Relaxed point defects in OAl2C7Si6 (Pmc21)

Each is one defect in a periodic cell, named by the atoms that it adds and removes. Nearby atoms may have rearranged, and its site needn't be the most stable one. Unless it was free, the lattice is the bulk crystal's, which may come from another functional.

Si in place of one O atom (Al24C84O11Si73, charge -4), loosely relaxed in r2SCAN:
192
Lattice="0 0 -10.1225 9.3305 0 -5.0613 0 -21.3961 0" pbc="T T T"
C 9.323 -15.088 -15.171
C 9.327 -9.815 -15.176
Al 7.839 -1.679 -13.551
Al 6.321 -20.655 -13.251
Si 6.209 -15.119 -13.268
Si 9.319 -15.137 -13.272
Si 7.77 -12.472 -13.271
Si 6.219 -9.817 -13.273
Si 9.325 -9.817 -13.272
Si 7.773 -7.159 -13.272
Si 6.232 -4.476 -13.259
Si 9.319 -4.492 -13.276
Si 7.735 -17.828 -13.222
Al 9.279 -20.438 -13.027
C 7.78 -3.584 -12.661
C 6.197 -16.862 -12.634
C 9.316 -16.887 -12.642
C 4.658 -14.218 -12.641
C 7.768 -14.23 -12.641
C 6.217 -11.586 -12.644
C 9.324 -11.587 -12.644
C 4.667 -8.949 -12.645
C 7.772 -8.944 -12.645
C 6.224 -6.292 -12.642
C 9.324 -6.299 -12.644
C 4.654 -3.658 -12.598
C 7.701 -19.521 -12.506
O 5.511 -0.631 -12.27
Al 4.753 -19.548 -10.885
Al 1.733 -19.429 -10.89
Si 7.764 -3.565 -10.763
Al 3.126 -0.978 -10.765
Si 3.128 -16.852 -10.728
Si 6.217 -16.868 -10.742
Si 9.319 -16.858 -10.748
Si 1.549 -14.235 -10.737
Si 4.664 -14.213 -10.74
Si 7.768 -14.227 -10.738
Si 3.106 -11.583 -10.741
Si 6.219 -11.576 -10.741
Si 9.324 -11.577 -10.74
Si 1.556 -8.943 -10.742
Si 4.668 -8.938 -10.742
Si 7.774 -8.923 -10.742
Si 3.123 -6.306 -10.735
Si 6.22 -6.27 -10.744
Si 9.327 -6.262 -10.746
Si 1.59 -3.692 -10.73
Si 4.652 -3.609 -10.697
Al 6.122 -0.983 -10.662
Al 9.317 -0.96 -10.717
Al 7.792 -19.537 -10.586
O 3.24 -20.541 -10.201
C 1.64 -1.973 -10.178
C 7.736 -1.82 -10.152
O 6.181 -20.547 -10.104
C 1.598 -17.66 -10.07
C 4.675 -17.731 -10.102
C 7.777 -17.639 -10.084
C 3.121 -15.062 -10.11
C 6.208 -15.073 -10.11
C 9.324 -15.069 -10.109
C 1.549 -12.449 -10.113
C 4.664 -12.436 -10.113
C 7.769 -12.444 -10.113
C 3.11 -9.816 -10.114
C 6.222 -9.809 -10.114
C 9.327 -9.805 -10.114
C 1.563 -7.193 -10.111
C 4.675 -7.186 -10.111
C 7.775 -7.163 -10.113
C 0.015 -4.578 -10.113
C 3.132 -4.58 -10.092
C 6.217 -4.519 -10.12
C 9.329 -4.503 -10.128
C 4.61 -1.898 -10.034
Al 3.065 -20.415 -8.263
Al 1.556 -1.868 -8.261
Al 6.163 -20.462 -8.231
Si 1.552 -17.807 -8.182
Si 4.653 -17.797 -8.214
Si 7.765 -17.742 -8.24
Si 3.103 -15.122 -8.21
Si 6.205 -15.121 -8.208
Si 9.323 -15.128 -8.202
Si 1.546 -12.473 -8.211
Si 4.657 -12.467 -8.211
Si 7.769 -12.473 -8.21
Si 3.102 -9.822 -8.211
Si 6.217 -9.824 -8.211
Si 9.328 -9.822 -8.212
Si 1.55 -7.165 -8.208
Si 4.661 -7.185 -8.209
Si 7.773 -7.177 -8.211
Si 6.212 -4.551 -8.223
Si 3.118 -4.531 -8.194
Si 9.329 -4.547 -8.231
Al 7.733 -1.9 -8.207
Al 4.671 -1.874 -8.147
C 7.711 -19.516 -7.827
C 4.623 -19.56 -7.662
Al 9.327 -20.479 -7.608
C 3.106 -16.873 -7.577
C 6.203 -16.872 -7.568
C 9.324 -16.884 -7.556
C 1.544 -14.232 -7.582
C 4.654 -14.222 -7.579
C 7.766 -14.232 -7.579
C 3.099 -11.59 -7.582
C 6.215 -11.591 -7.582
C 9.325 -11.591 -7.583
C 4.658 -8.963 -7.582
C 7.773 -8.958 -7.584
C 1.548 -8.948 -7.582
C 3.111 -6.323 -7.574
C 6.21 -6.337 -7.582
C 7.765 -3.774 -7.614
C 1.568 -3.695 -7.562
O 3.109 -0.85 -7.62
O 6.214 -0.853 -7.629
C 1.576 -19.537 -7.529
C 4.677 -3.715 -7.523
O 0.12 -0.921 -7.529
Al 7.536 -19.402 -5.862
Al 4.58 -19.51 -5.738
Si 3.091 -16.857 -5.682
Si 6.186 -16.837 -5.66
Si 1.544 -14.221 -5.677
Si 4.648 -14.211 -5.678
Si 7.766 -14.232 -5.675
Si 3.099 -11.574 -5.679
Si 6.214 -11.582 -5.679
Si 9.325 -11.584 -5.679
Si 1.55 -8.923 -5.68
Si 4.657 -8.938 -5.68
Si 7.771 -8.937 -5.681
Si 3.113 -6.273 -5.672
Si 6.205 -6.299 -5.675
Si 7.774 -3.753 -5.741
Si 1.566 -3.612 -5.69
Si 4.687 -3.614 -5.654
Al 3.118 -0.953 -5.708
Al 1.508 -19.534 -5.604
Si 9.317 -16.901 -5.648
Al 6.336 -0.896 -5.468
C 7.816 -2.051 -5.351
O 0.008 -20.562 -5.197
Si 9.278 -20.593 -5.151
O 6.073 -20.443 -5.242
O 3.098 -20.559 -5.106
C 3.098 -15.066 -5.05
C 1.547 -12.44 -5.052
C 4.653 -12.433 -5.052
C 7.77 -12.447 -5.051
C 3.101 -9.807 -5.052
C 6.216 -9.812 -5.053
C 1.552 -7.16 -5.052
C 7.772 -7.181 -5.054
C 1.574 -1.852 -5.149
C 4.686 -1.821 -5.126
C 1.536 -17.661 -5.031
C 4.632 -17.683 -5.042
C 7.71 -17.655 -5.003
C 6.194 -15.05 -5.047
C 4.657 -7.185 -5.048
C 6.21 -4.563 -5.035
C 3.118 -4.515 -5.033
Al 3.152 -20.446 -3.191
Si 1.555 -17.751 -3.172
Si 4.661 -17.787 -3.165
Si 4.659 -12.464 -3.15
Si 3.108 -9.819 -3.15
Al 1.568 -1.904 -3.25
Al 4.674 -1.823 -3.175
Si 3.106 -15.118 -3.146
Si 1.548 -12.47 -3.149
Si 1.559 -7.175 -3.15
Si 4.671 -7.163 -3.147
Si 3.115 -4.518 -3.132
C 1.616 -19.514 -2.722
C 4.719 -19.548 -2.691
O 0.023 -1.003 -2.705
O 2.986 -0.863 -2.578
C 3.11 -16.866 -2.51
C 1.548 -14.229 -2.518
C 3.105 -11.587 -2.521
C 1.555 -8.956 -2.523
C 0.005 -6.334 -2.525
C 3.115 -6.318 -2.517
C 1.548 -3.711 -2.499
Al 0.07 -1.279 -0.788
Si 0.011 -6.31 -0.619

Si in place of one O atom (Al24C84O11Si73, charge +3, atomic moments summing to 0.5 μB), loosely relaxed in r2SCAN:
192
Lattice="0 0 -10.1225 9.3305 0 -5.0613 0 -21.3961 0" pbc="T T T"
Al 6.229 -20.4 -13.356
Al 7.794 -1.836 -13.267
Si 7.78 -17.771 -13.241
Si 6.223 -15.11 -13.241
Si 7.775 -12.458 -13.242
Si 6.218 -9.811 -13.244
Si 7.772 -7.169 -13.241
Si 6.201 -4.527 -13.23
O 6.231 -0.846 -12.775
C 7.766 -19.583 -12.697
C 7.769 -3.664 -12.653
C 6.221 -16.901 -12.614
C 4.666 -14.238 -12.614
C 7.776 -14.236 -12.612
C 6.219 -11.579 -12.613
C 4.659 -8.919 -12.616
C 7.774 -8.928 -12.617
C 6.214 -6.277 -12.613
C 4.661 -3.624 -12.612
Al 1.647 -19.465 -10.881
Al 6.17 -0.897 -10.852
Al 4.693 -19.489 -10.827
Al 7.788 -19.511 -10.772
Si 7.768 -3.601 -10.776
Al 3.077 -0.892 -10.844
Si 3.119 -16.862 -10.715
Si 6.221 -16.858 -10.714
Si 1.553 -14.219 -10.712
Si 4.666 -14.22 -10.713
Si 7.775 -14.217 -10.71
Si 3.109 -11.576 -10.712
Si 6.22 -11.575 -10.712
Si 1.555 -8.931 -10.715
Si 4.665 -8.929 -10.715
Si 7.775 -8.929 -10.716
Si 3.115 -6.287 -10.719
Si 6.221 -6.27 -10.711
Si 4.684 -3.572 -10.737
Si 1.629 -3.685 -10.635
C 7.722 -1.795 -10.325
O 3.117 -20.52 -10.206
O 6.216 -20.529 -10.199
C 4.616 -1.771 -10.229
C 1.427 -1.701 -10.238
C 1.548 -17.737 -10.061
C 4.668 -17.726 -10.073
C 7.776 -17.722 -10.074
C 0 -15.098 -10.083
C 3.106 -15.098 -10.082
C 6.22 -15.095 -10.083
C 1.555 -12.445 -10.083
C 4.664 -12.446 -10.083
C 7.775 -12.444 -10.082
C 0 -9.789 -10.085
C 3.11 -9.79 -10.085
C 6.219 -9.79 -10.085
C 1.556 -7.13 -10.086
C 4.667 -7.132 -10.085
C 7.776 -7.132 -10.089
C 0.001 -4.471 -10.092
C 3.157 -4.479 -10.07
C 6.232 -4.458 -10.088
Al 7.633 -1.83 -8.465
Al 3.1 -20.399 -8.294
Al 6.198 -20.414 -8.299
Al 4.625 -1.838 -8.307
Si 1.55 -17.771 -8.178
Si 4.663 -17.766 -8.197
Si 7.781 -17.757 -8.206
Si 0 -15.108 -8.181
Si 3.108 -15.11 -8.18
Si 6.22 -15.109 -8.182
Si 1.555 -12.458 -8.181
Si 4.665 -12.459 -8.182
Si 7.775 -12.459 -8.181
Si 0 -9.814 -8.182
Si 3.112 -9.811 -8.183
Si 6.22 -9.813 -8.184
Si 1.559 -7.169 -8.18
Si 4.668 -7.16 -8.184
Si 7.774 -7.167 -8.192
Si 0.001 -4.53 -8.175
Si 3.13 -4.526 -8.169
Si 6.207 -4.495 -8.187
Al 1.537 -1.836 -8.207
Al 0.002 -20.451 -8.128
O 9.329 -1 -7.913
C 4.657 -19.591 -7.677
C 7.768 -19.6 -7.712
O 6.212 -0.854 -7.702
O 3.098 -0.846 -7.713
C 1.565 -19.581 -7.631
C 3.109 -16.901 -7.552
C 6.222 -16.906 -7.553
C 1.554 -14.236 -7.552
C 4.665 -14.239 -7.553
C 7.775 -14.238 -7.551
C 0 -11.58 -7.551
C 3.112 -11.579 -7.552
C 6.22 -11.579 -7.552
C 1.557 -8.928 -7.555
C 4.671 -8.919 -7.555
C 7.775 -8.922 -7.556
C 0 -6.284 -7.562
C 3.116 -6.277 -7.552
C 6.235 -6.251 -7.556
C 1.562 -3.664 -7.591
C 4.669 -3.624 -7.552
C 0 -16.898 -7.55
C 7.833 -3.547 -7.503
O 0.001 -0.928 -7.538
Al 4.638 -19.488 -5.767
Al 7.683 -19.464 -5.819
Al 3.16 -0.897 -5.79
Al 6.254 -0.891 -5.783
Al 1.543 -19.51 -5.707
Si 0 -16.857 -5.651
Si 3.109 -16.858 -5.653
Si 6.211 -16.862 -5.654
Si 4.665 -14.22 -5.651
Si 3.111 -11.575 -5.651
Si 6.221 -11.576 -5.651
Si 1.556 -8.928 -5.654
Si 4.666 -8.929 -5.653
Si 7.775 -8.931 -5.654
Si 0 -6.275 -5.66
Si 6.215 -6.287 -5.658
Si 1.562 -3.6 -5.714
Si 4.647 -3.572 -5.676
Al 0 -0.933 -5.678
Si 1.554 -14.217 -5.65
Si 7.777 -14.219 -5.65
Si -0.001 -11.574 -5.65
Si 3.11 -6.27 -5.65
Si 7.702 -3.684 -5.574
C 1.609 -1.794 -5.262
C 4.715 -1.771 -5.169
C 7.905 -1.7 -5.175
O 0 -20.547 -5.104
O 3.117 -20.529 -5.136
O 6.214 -20.519 -5.146
C 1.554 -17.721 -5.012
C 4.662 -17.726 -5.012
C 7.782 -17.735 -5
C 0 -15.094 -5.021
C 3.11 -15.094 -5.022
C 6.224 -15.098 -5.021
C 1.555 -12.444 -5.022
C 4.667 -12.446 -5.022
C 7.776 -12.445 -5.021
C 0 -9.789 -5.024
C 3.111 -9.79 -5.024
C 6.22 -9.789 -5.023
C 1.555 -7.132 -5.027
C 4.664 -7.132 -5.024
C 7.774 -7.129 -5.025
C 0 -4.455 -5.047
C 3.098 -4.457 -5.025
C 6.174 -4.479 -5.009
Al 1.698 -1.829 -3.402
Al 3.134 -20.415 -3.237
Si 0 -4.545 -3.166
Al 4.707 -1.839 -3.247
Al -0.001 -20.495 -3.138
Si 1.548 -17.756 -3.144
Si 4.667 -17.766 -3.136
Si -0.001 -15.107 -3.12
Si 3.11 -15.109 -3.121
Si 1.555 -12.458 -3.121
Si 4.665 -12.459 -3.121
Si 0 -9.812 -3.123
Si 3.11 -9.812 -3.123
Si 1.557 -7.168 -3.13
Si 4.662 -7.16 -3.122
Si 3.123 -4.495 -3.125
C 1.563 -19.602 -2.653
C 4.673 -19.59 -2.614
O 3.12 -0.854 -2.64
C 0 -16.904 -2.486
C 3.107 -16.906 -2.491
C 1.555 -14.237 -2.491
C 0 -11.579 -2.491
C 3.11 -11.579 -2.491
C 1.555 -8.922 -2.494
C 0 -6.271 -2.502
C 3.095 -6.251 -2.495
C 1.497 -3.546 -2.44
Al -0.001 -2.328 -1.541
Si 0 -16.863 -0.586
Si 0 -11.576 -0.589
Si 0 -6.293 -0.605
Si 0.001 -0.424 -0.064

Si in place of one O atom (Al24C84O11Si73, charge +1, atomic moments summing to 0.4 μB), loosely relaxed in r2SCAN:
192
Lattice="0 0 -10.1225 9.3305 0 -5.0613 0 -21.3961 0" pbc="T T T"
Al 6.253 -20.392 -13.353
Al 7.823 -1.813 -13.303
Si 7.782 -17.803 -13.237
Si 6.224 -15.124 -13.247
Si 7.775 -12.465 -13.246
Si 6.218 -9.809 -13.246
Si 7.773 -7.16 -13.245
Si 6.207 -4.51 -13.235
O 6.236 -0.848 -12.772
C 7.77 -3.651 -12.65
C 7.773 -19.58 -12.642
C 6.223 -16.902 -12.62
C 4.667 -14.238 -12.62
C 7.776 -14.237 -12.618
C 6.219 -11.578 -12.617
C 4.66 -8.917 -12.62
C 7.774 -8.924 -12.62
C 6.215 -6.273 -12.618
C 4.662 -3.623 -12.614
Al 1.581 -19.58 -10.877
Al 6.177 -0.898 -10.851
Al 4.684 -19.503 -10.824
Si 7.768 -3.589 -10.775
Al 3.067 -0.898 -10.828
Al 7.795 -19.513 -10.73
Si 3.108 -16.893 -10.714
Si 6.223 -16.867 -10.72
Si 1.551 -14.236 -10.715
Si 4.662 -14.231 -10.717
Si 7.775 -14.223 -10.714
Si 3.108 -11.579 -10.715
Si 6.218 -11.577 -10.715
Si 1.555 -8.925 -10.717
Si 4.664 -8.924 -10.717
Si 7.774 -8.922 -10.718
Si 3.115 -6.274 -10.721
Si 6.221 -6.259 -10.715
Si 4.681 -3.568 -10.736
Si 1.622 -3.654 -10.641
C 7.719 -1.8 -10.305
O 3.178 -20.531 -10.2
O 6.207 -20.537 -10.192
C 4.622 -1.777 -10.229
C 1.435 -1.722 -10.231
C 1.552 -17.788 -10.07
C 4.673 -17.73 -10.076
C 7.78 -17.701 -10.076
C 0 -15.118 -10.088
C 3.104 -15.11 -10.089
C 6.218 -15.093 -10.089
C 1.553 -12.451 -10.087
C 4.662 -12.449 -10.088
C 7.774 -12.443 -10.087
C 0 -9.791 -10.089
C 3.109 -9.791 -10.088
C 6.219 -9.79 -10.089
C 1.556 -7.13 -10.091
C 4.667 -7.133 -10.09
C 7.775 -7.13 -10.091
C 0.001 -4.477 -10.091
C 3.151 -4.483 -10.075
C 6.231 -4.461 -10.088
Al 7.64 -1.83 -8.447
Al 3.077 -20.392 -8.292
Al 6.19 -20.408 -8.296
Al 4.622 -1.828 -8.305
Si 1.548 -17.803 -8.175
Si 4.662 -17.778 -8.198
Si 7.775 -17.764 -8.212
Si 0 -15.125 -8.186
Si 3.107 -15.124 -8.186
Si 6.218 -15.121 -8.185
Si 1.555 -12.465 -8.184
Si 4.665 -12.465 -8.185
Si 7.775 -12.465 -8.185
Si 0 -9.811 -8.185
Si 3.111 -9.809 -8.185
Si 6.221 -9.811 -8.186
Si 1.558 -7.16 -8.184
Si 4.668 -7.151 -8.187
Si 7.775 -7.158 -8.193
Si 0.001 -4.514 -8.179
Si 3.124 -4.509 -8.174
Si 6.215 -4.48 -8.184
Al 1.508 -1.813 -8.243
Al 0.002 -20.467 -8.143
C 4.646 -19.59 -7.675
C 7.746 -19.572 -7.743
O 6.208 -0.853 -7.697
O 3.094 -0.848 -7.711
C 1.559 -19.579 -7.578
C 0 -16.9 -7.557
C 3.108 -16.902 -7.559
C 6.219 -16.903 -7.554
C 1.554 -14.237 -7.557
C 4.664 -14.238 -7.558
C 7.775 -14.239 -7.557
C 0 -11.579 -7.556
C 3.111 -11.578 -7.556
C 6.221 -11.579 -7.557
C 1.556 -8.924 -7.559
C 4.67 -8.917 -7.559
C 7.776 -8.92 -7.559
C 0 -6.279 -7.564
C 3.115 -6.272 -7.557
C 6.234 -6.25 -7.56
C 1.561 -3.651 -7.588
C 4.669 -3.623 -7.553
C 7.832 -3.554 -7.505
O 0 -0.957 -7.495
Al 7.749 -19.579 -5.816
Al 4.647 -19.503 -5.764
Al 3.153 -0.899 -5.79
Al 6.263 -0.898 -5.766
Al 1.536 -19.513 -5.665
Si 0 -16.859 -5.659
Si 3.107 -16.867 -5.658
Si 6.223 -16.892 -5.653
Si 1.556 -14.223 -5.653
Si 4.668 -14.231 -5.655
Si 7.779 -14.236 -5.654
Si 0 -11.575 -5.653
Si 3.112 -11.577 -5.653
Si 6.222 -11.579 -5.654
Si 1.556 -8.922 -5.656
Si 4.666 -8.924 -5.656
Si 7.775 -8.925 -5.656
Si 0 -6.261 -5.662
Si 3.109 -6.259 -5.653
Si 6.216 -6.274 -5.659
Si 1.562 -3.589 -5.714
Si 4.65 -3.567 -5.675
Al 0 -0.93 -5.657
Si 7.709 -3.654 -5.58
C 1.611 -1.8 -5.243
C 4.709 -1.777 -5.168
C 7.896 -1.721 -5.169
O 0 -20.55 -5.074
O 3.125 -20.537 -5.129
O 6.153 -20.531 -5.139
C 7.778 -17.787 -5.009
C 1.551 -17.7 -5.014
C 4.658 -17.73 -5.015
C 0 -15.088 -5.026
C 3.112 -15.093 -5.027
C 6.227 -15.11 -5.027
C 7.777 -12.452 -5.026
C 1.556 -12.443 -5.026
C 4.668 -12.449 -5.026
C 0 -9.789 -5.029
C 3.111 -9.79 -5.027
C 6.221 -9.791 -5.026
C 1.555 -7.131 -5.03
C 4.664 -7.133 -5.029
C 7.775 -7.13 -5.029
C 0 -4.456 -5.045
C 3.099 -4.461 -5.027
C 6.18 -4.483 -5.013
Al 1.69 -1.829 -3.385
Al 3.141 -20.409 -3.234
Si 1.555 -17.764 -3.15
Si -0.001 -4.517 -3.157
Al 4.71 -1.829 -3.244
Al -0.001 -20.491 -3.054
Si 4.668 -17.779 -3.137
Si 0 -15.122 -3.122
Si 3.112 -15.121 -3.124
Si 1.555 -12.465 -3.124
Si 4.665 -12.465 -3.124
Si 0 -9.81 -3.126
Si 3.109 -9.811 -3.125
Si 1.554 -7.158 -3.132
Si 4.662 -7.151 -3.126
Si 3.115 -4.48 -3.123
O -0.001 -1.008 -2.881
C 1.585 -19.573 -2.682
C 4.685 -19.59 -2.613
O 3.124 -0.853 -2.635
C 0 -16.907 -2.487
C 3.111 -16.903 -2.492
C 1.555 -14.239 -2.495
C 0 -11.579 -2.496
C 3.109 -11.579 -2.495
C 1.554 -8.92 -2.498
C 0 -6.264 -2.506
C 3.096 -6.25 -2.499
C 1.498 -3.552 -2.443
Al 0 -2.183 -1.45
Si 0 -16.908 -0.585
Si 0 -11.579 -0.593
Si 0 -6.275 -0.606
Si 0 -0.139 -0.097

Si in place of one O atom (Al24C84O11Si73, charge -1, atomic moments summing to 0.5 μB), loosely relaxed in r2SCAN:
192
Lattice="0 0 -10.1225 9.3305 0 -5.0613 0 -21.3961 0" pbc="T T T"
C 9.323 -15.105 -15.16
C 9.323 -9.809 -15.163
C 9.324 -4.525 -15.163
Al 6.252 -20.412 -13.327
Si 6.209 -15.119 -13.257
Si 9.323 -15.13 -13.26
Si 7.768 -12.471 -13.259
Si 6.214 -9.82 -13.261
Si 9.323 -9.82 -13.26
Si 7.768 -7.172 -13.259
Si 6.212 -4.526 -13.259
Si 9.324 -4.529 -13.259
Al 7.799 -1.865 -13.32
Si 7.755 -17.803 -13.226
Al 9.322 -20.409 -13.013
O 6.226 -0.861 -12.737
C 7.718 -19.54 -12.558
C 6.201 -16.886 -12.626
C 9.323 -16.895 -12.632
C 4.659 -14.229 -12.629
C 7.768 -14.24 -12.63
C 6.214 -11.589 -12.631
C 9.323 -11.591 -12.631
C 4.659 -8.948 -12.633
C 7.768 -8.946 -12.632
C 6.212 -6.303 -12.632
C 9.324 -6.305 -12.632
C 4.659 -3.664 -12.621
C 7.768 -3.679 -12.622
O 9.324 -0.916 -12.62
Al 1.818 -19.428 -10.945
Al 4.748 -19.527 -10.822
Al 6.213 -0.954 -10.815
Al 3.091 -0.942 -10.788
Si 3.126 -16.851 -10.714
Si 6.22 -16.86 -10.73
Si 9.323 -16.846 -10.737
Si 1.547 -14.232 -10.726
Si 4.662 -14.214 -10.728
Si 7.769 -14.221 -10.726
Si 3.101 -11.58 -10.729
Si 6.214 -11.575 -10.728
Si 9.323 -11.578 -10.728
Si 1.548 -8.935 -10.731
Si 4.66 -8.936 -10.731
Si 7.768 -8.928 -10.729
Si 3.113 -6.294 -10.731
Si 6.212 -6.278 -10.73
Si 9.323 -6.275 -10.729
Si 1.578 -3.675 -10.731
Si 4.661 -3.61 -10.739
Si 7.767 -3.618 -10.747
Al 9.323 -0.942 -10.718
Al 7.804 -19.52 -10.637
O 9.323 -20.556 -10.262
O 6.205 -20.569 -10.176
O 3.238 -20.529 -10.196
C 1.596 -1.91 -10.183
C 4.657 -1.811 -10.216
C 7.751 -1.831 -10.222
C 1.586 -17.704 -10.063
C 4.676 -17.729 -10.084
C 7.778 -17.66 -10.085
C 3.114 -15.078 -10.096
C 6.209 -15.082 -10.099
C 9.323 -15.075 -10.097
C 1.546 -12.454 -10.099
C 4.659 -12.442 -10.101
C 7.766 -12.446 -10.1
C 3.102 -9.808 -10.102
C 6.215 -9.805 -10.102
C 9.323 -9.804 -10.102
C 1.551 -7.165 -10.102
C 4.663 -7.169 -10.103
C 7.768 -7.156 -10.101
C 3.126 -4.532 -10.098
C 6.213 -4.502 -10.102
C 9.323 -4.5 -10.099
Al 6.176 -20.466 -8.292
Al 3.063 -20.413 -8.265
Al 1.519 -1.866 -8.258
Al 4.642 -1.867 -8.291
Al 7.737 -1.909 -8.324
Si 1.559 -17.803 -8.164
Si 4.661 -17.789 -8.202
Si 7.766 -17.739 -8.237
Si 3.106 -15.119 -8.195
Si 6.207 -15.115 -8.196
Si 9.323 -15.121 -8.192
Si 1.547 -12.471 -8.197
Si 4.658 -12.463 -8.199
Si 7.767 -12.468 -8.198
Si 3.102 -9.82 -8.2
Si 6.213 -9.819 -8.2
Si 9.323 -9.819 -8.199
Si 1.549 -7.172 -8.199
Si 4.657 -7.175 -8.201
Si 7.767 -7.173 -8.2
Si 3.105 -4.527 -8.198
Si 6.208 -4.529 -8.201
Si 9.324 -4.533 -8.199
C 7.704 -19.535 -7.815
Al 9.322 -20.482 -7.691
C 4.646 -19.591 -7.676
O 9.324 -1.011 -7.744
O 3.091 -0.861 -7.675
O 6.221 -0.868 -7.661
C 3.114 -16.887 -7.564
C 6.207 -16.886 -7.558
C 9.323 -16.898 -7.551
C 1.547 -14.241 -7.568
C 4.657 -14.229 -7.568
C 7.767 -14.239 -7.567
C 3.101 -11.59 -7.57
C 6.213 -11.589 -7.569
C 9.323 -11.591 -7.57
C 1.548 -8.946 -7.571
C 4.657 -8.948 -7.572
C 7.767 -8.946 -7.571
C 3.105 -6.304 -7.57
C 6.209 -6.306 -7.573
C 9.324 -6.308 -7.572
C 1.549 -3.68 -7.56
C 4.658 -3.664 -7.56
C 7.764 -3.687 -7.554
C 1.597 -19.54 -7.498
Al 7.499 -19.425 -5.883
Al 9.327 -1.312 -5.868
Al 4.568 -19.526 -5.761
Al 3.104 -0.954 -5.753
Si 3.096 -16.86 -5.668
Si 6.189 -16.85 -5.654
Si 1.547 -14.22 -5.664
Si 4.653 -14.213 -5.667
Si 7.769 -14.232 -5.665
Si 3.1 -11.575 -5.668
Si 6.214 -11.58 -5.667
Si 9.323 -11.583 -5.667
Si 1.547 -8.929 -5.669
Si 4.656 -8.936 -5.67
Si 7.768 -8.934 -5.669
Si 3.104 -6.278 -5.668
Si 6.204 -6.293 -5.669
Si 9.323 -6.291 -5.669
Si 7.741 -3.673 -5.671
Si 1.549 -3.618 -5.686
Si 4.656 -3.61 -5.678
Al 6.226 -0.94 -5.727
Al 1.513 -19.52 -5.576
Si 9.323 -16.9 -5.648
Si 9.321 -20.563 -5.153
C 1.566 -1.831 -5.16
C 4.661 -1.811 -5.154
O 3.112 -20.569 -5.113
O 6.079 -20.528 -5.135
C 7.723 -1.906 -5.122
C 1.538 -17.66 -5.024
C 4.64 -17.729 -5.022
C 7.729 -17.701 -5.002
C 3.106 -15.082 -5.037
C 6.201 -15.077 -5.036
C 7.769 -12.454 -5.039
C 1.549 -12.446 -5.038
C 4.656 -12.442 -5.04
C 3.101 -9.805 -5.041
C 6.214 -9.807 -5.041
C 1.548 -7.156 -5.041
C 4.654 -7.168 -5.041
C 7.766 -7.164 -5.04
C 3.104 -4.502 -5.041
C 6.192 -4.53 -5.036
Al 1.58 -1.909 -3.262
Al 3.14 -20.466 -3.23
Si 1.55 -17.739 -3.175
Al 4.675 -1.867 -3.23
Si 4.654 -17.789 -3.141
Si 3.108 -15.115 -3.134
Si 1.548 -12.468 -3.136
Si 4.658 -12.463 -3.138
Si 3.102 -9.819 -3.139
Si 1.549 -7.173 -3.139
Si 4.659 -7.175 -3.139
Si 3.109 -4.529 -3.14
C 1.611 -19.535 -2.754
C 4.669 -19.59 -2.614
O 3.097 -0.868 -2.599
C 3.108 -16.887 -2.496
C 1.549 -14.239 -2.506
C 3.102 -11.589 -2.509
C 1.548 -8.946 -2.511
C 3.107 -6.306 -2.512
C 1.553 -3.687 -2.493
